Relaxed structures from a DFT study of a free-standing (001) film of 6 cation layers cut from tetragonal (P42/nmc) Hf0.5Zr0.5O2; indexed on a 3.6 × 3.6 × 5.2 Å cell, Hf and Zr in alternate planes, 2×1 cell, bare

They can include metastable forms, forms that only their symmetry keeps from distorting, and reference structures, such as a clean host or a free molecule. Many lattices were held, and may come from another functional. Learned potentials proposed many of the starting structures, and made any amorphous part.

A film (12 Hf, 48 O and 12 Zr atoms), relaxed in r2SCAN+rVV10:
72
Lattice="10.1255 0 0 0 5.0632 0 0 0 29.5" pbc="T T F"
O 3.891 2.857 6.994
O 8.947 2.851 6.985
O 6.431 0.55 7.236
O 1.373 0.55 7.226
Zr 2.608 4.103 7.873
Zr 7.669 4.097 7.872
Hf 0.034 1.712 8.148
Hf 5.096 1.714 8.159
O 8.929 0.246 8.735
O 3.86 0.254 8.748
O 1.145 3.253 9.049
O 6.208 3.256 9.062
O 3.674 2.894 9.606
O 8.735 2.887 9.597
O 0.929 0.864 9.978
O 5.989 0.867 9.99
Hf 4.787 4.356 10.518
Hf 9.848 4.354 10.507
Zr 2.246 2.087 10.87
Zr 7.31 2.092 10.877
O 3.499 0.549 11.393
O 8.549 0.541 11.381
O 1.178 3.654 11.821
O 6.238 3.658 11.84
O 3.756 3.227 12.233
O 8.819 3.224 12.213
O 1.424 1.271 12.69
O 6.488 1.279 12.711
Zr 2.665 4.763 13.183
Zr 7.725 4.755 13.181
Hf 0.122 2.523 13.564
Hf 5.183 2.524 13.588
O 9.039 0.947 14.046
O 3.96 0.961 14.078
O 1.187 4.061 14.518
O 6.251 4.067 14.556
O 3.713 3.632 14.888
O 8.769 3.619 14.855
O 0.953 1.677 15.361
O 6.005 1.674 15.39
Hf 9.869 0.085 15.824
Hf 4.79 0.096 15.86
Zr 2.257 2.925 16.247
Zr 7.313 2.934 16.249
O 8.564 1.36 16.713
O 3.526 1.377 16.759
O 1.207 4.478 17.16
O 6.245 4.502 17.235
O 8.841 4.021 17.482
O 3.787 4.058 17.575
O 1.418 2.062 18.043
O 6.516 2.148 18.108
Zr 2.683 0.535 18.525
Zr 7.76 0.511 18.498
Hf 0.046 3.255 18.891
Hf 5.23 3.425 18.98
O 9.058 1.658 19.444
O 3.843 1.997 19.478
O 1.205 4.73 19.749
O 6.261 5.054 19.896
O 8.751 4.282 20.127
O 3.734 4.627 20.267
O 0.841 2.405 20.817
O 6.066 2.631 20.838
Hf 10.009 0.649 21.159
Hf 4.717 1.199 21.262
Zr 2.319 3.59 21.429
Zr 7.152 4.257 21.627
O 8.437 0.556 22.335
O 3.457 2.242 22.312
O 1.237 4.872 22.384
O 5.635 5.042 22.515
